Relaxed structures: R3m Sb2TeSe2(0001) on P63mc CdSe(10-10)

10 cells of Sb2TeSe2(0001) on 5 of CdSe(10-10), with [4-510] along [2-423]; the film is strained by +5.0% and −0.8% in the plane and −1.8% along its normal. The learned potential PET-MAD placed the film on the substrate, for up to three pairs of terminations. DFT then relaxed up to 6 Å on each side of the interface, with the rest of the substrate held and the rest of the film rigid, and the same atoms of each slab alone.

The strained slab of R3m Sb2TeSe2(0001) alone (60 Sb, 60 Se and 30 Te atoms), relaxed in r2SCAN+rVV10:
150
Lattice="-8.6569 7.0487 0 -4.3285 -14.0974 0 0 0 40.32" pbc="T T F"
Te -6.053 -9.947 7.027
Te -9.947 -8.537 7.027
Te -3.022 -7.127 7.027
Te -6.917 -5.717 7.027
Te -10.814 -4.308 7.027
Te -3.888 -2.898 7.026
Te -7.783 -1.488 7.026
Te -0.859 -0.079 7.027
Te -4.753 1.331 7.026
Te -8.649 2.741 7.027
Sb -4.52 -11.838 8.758
Sb -8.416 -10.428 8.758
Sb -5.385 -7.608 8.758
Sb -9.28 -6.199 8.757
Sb -2.356 -4.788 8.757
Sb -6.25 -3.378 8.758
Sb -10.146 -1.969 8.758
Sb -3.222 -0.56 8.758
Sb -7.116 0.85 8.757
Sb -7.982 5.079 8.758
Se -3.838 -9.497 10.552
Se -7.734 -8.087 10.552
Se -11.629 -6.677 10.552
Se -4.704 -5.268 10.552
Se -8.599 -3.858 10.552
Se -1.673 -2.448 10.552
Se -5.569 -1.038 10.552
Se -9.464 0.371 10.552
Se -2.539 1.781 10.552
Se -6.435 3.191 10.553
Sb -6.238 -9.982 12.35
Sb -10.134 -8.572 12.35
Sb -3.208 -7.163 12.35
Sb -7.104 -5.753 12.35
Sb -10.999 -4.343 12.35
Sb -4.074 -2.934 12.35
Sb -7.969 -1.524 12.35
Sb -1.044 -0.114 12.35
Sb -4.94 1.296 12.35
Sb -8.835 2.706 12.35
Se -4.656 -11.865 13.819
Se -8.551 -10.455 13.819
Se -5.521 -7.636 13.819
Se -9.417 -6.226 13.819
Se -2.491 -4.816 13.819
Se -6.387 -3.406 13.819
Se -10.283 -1.997 13.819
Se -3.357 -0.587 13.819
Se -7.253 0.823 13.819
Se -8.118 5.052 13.819
Te -3.841 -9.496 16.773
Te -7.736 -8.086 16.773
Te -11.632 -6.677 16.773
Te -4.706 -5.267 16.773
Te -8.602 -3.857 16.773
Te -1.677 -2.448 16.773
Te -5.572 -1.038 16.773
Te -9.468 0.372 16.773
Te -2.542 1.782 16.773
Te -6.438 3.191 16.773
Sb -6.186 -9.97 18.504
Sb -10.082 -8.56 18.504
Sb -3.156 -7.15 18.504
Sb -7.052 -5.741 18.504
Sb -10.947 -4.331 18.504
Sb -4.022 -2.921 18.504
Sb -7.917 -1.512 18.504
Sb -0.992 -0.102 18.504
Sb -4.888 1.308 18.504
Sb -8.783 2.718 18.504
Se -4.611 -11.857 20.315
Se -8.507 -10.447 20.315
Se -5.477 -7.628 20.315
Se -9.372 -6.218 20.315
Se -2.447 -4.808 20.315
Se -6.342 -3.398 20.315
Se -10.238 -1.989 20.315
Se -3.312 -0.579 20.315
Se -7.208 0.831 20.315
Se -8.074 5.06 20.315
Sb -3.93 -9.512 22.086
Sb -7.825 -8.102 22.086
Sb -11.721 -6.693 22.086
Sb -4.795 -5.283 22.086
Sb -8.691 -3.873 22.086
Sb -1.765 -2.464 22.086
Sb -5.661 -1.054 22.086
Sb -9.557 0.356 22.086
Sb -2.631 1.766 22.086
Sb -6.527 3.175 22.086
Se -6.243 -9.985 23.556
Se -10.138 -8.575 23.556
Se -3.213 -7.166 23.556
Se -7.109 -5.756 23.556
Se -11.004 -4.346 23.556
Se -4.079 -2.936 23.556
Se -7.974 -1.527 23.556
Se -1.049 -0.117 23.556
Se -4.944 1.293 23.556
Se -8.84 2.703 23.556
Te -4.562 -11.846 26.509
Te -8.458 -10.436 26.509
Te -5.428 -7.617 26.509
Te -9.323 -6.207 26.509
Te -2.398 -4.797 26.509
Te -6.294 -3.387 26.509
Te -10.189 -1.978 26.509
Te -3.264 -0.568 26.509
Te -7.159 0.842 26.509
Te -8.025 5.071 26.509
Sb -3.878 -9.5 28.24
Sb -7.773 -8.09 28.24
Sb -11.669 -6.681 28.24
Sb -4.743 -5.271 28.24
Sb -8.639 -3.861 28.24
Sb -1.713 -2.451 28.24
Sb -5.609 -1.042 28.24
Sb -9.505 0.368 28.24
Sb -2.579 1.778 28.24
Sb -6.475 3.188 28.24
Se -6.255 -9.988 30.042
Se -10.15 -8.578 30.042
Se -3.225 -7.168 30.042
Se -7.12 -5.759 30.042
Se -11.016 -4.349 30.042
Se -4.09 -2.939 30.042
Se -7.986 -1.53 30.042
Se -1.06 -0.12 30.042
Se -4.956 1.29 30.042
Se -8.852 2.7 30.042
Sb -4.744 -11.875 31.831
Sb -8.64 -10.465 31.831
Sb -5.61 -7.646 31.831
Sb -9.506 -6.236 31.831
Sb -2.58 -4.826 31.831
Sb -6.476 -3.417 31.831
Sb -10.371 -2.007 31.831
Sb -3.446 -0.597 31.831
Sb -7.341 0.813 31.831
Sb -8.207 5.042 31.831
Se -4.043 -9.536 33.279
Se -7.939 -8.126 33.279
Se -11.834 -6.716 33.279
Se -4.909 -5.306 33.279
Se -8.804 -3.897 33.279
Se -1.879 -2.487 33.279
Se -5.774 -1.077 33.279
Se -9.67 0.333 33.279
Se -2.744 1.742 33.279
Se -6.64 3.152 33.279
